Relaxed crystal structures

Cs2ZrMoO6 (Fm-3m), relaxed in r2SCAN:
{"group": "Fm-3m", "cell": {"a": 8.295}, "sites": [["Cs", "8c", 0.25, 0.25, 0.25], ["Zr", "4a", 0, 0, 0], ["Mo", "4b", 0.5, 0.5, 0.5], ["O", "24e", 0.2635, 0, 0]]}

Y2WMoN6 (Fm-3m), relaxed in r2SCAN:
{"group": "Fm-3m", "cell": {"a": 7.866}, "sites": [["Y", "8c", 0.25, 0.25, 0.25], ["W", "4a", 0, 0, 0], ["Mo", "4b", 0.5, 0.5, 0.5], ["N", "24e", 0.25, 0, 0]]}

Ra2CaMoO6 (Fm-3m), relaxed in r2SCAN:
{"group": "Fm-3m", "cell": {"a": 8.488}, "sites": [["Ra", "8c", 0.25, 0.25, 0.25], ["Ca", "4a", 0, 0, 0], ["Mo", "4b", 0.5, 0.5, 0.5], ["O", "24e", 0.2728, 0, 0]]}

Nb6Mo2CN (Fm-3m), relaxed in r2SCAN:
{"group": "Fm-3m", "cell": {"a": 8.541}, "sites": [["Mo", "8c", 0.25, 0.25, 0.25], ["C", "4a", 0, 0, 0], ["N", "4b", 0.5, 0.5, 0.5], ["Nb", "24e", 0.2504, 0, 0]]}
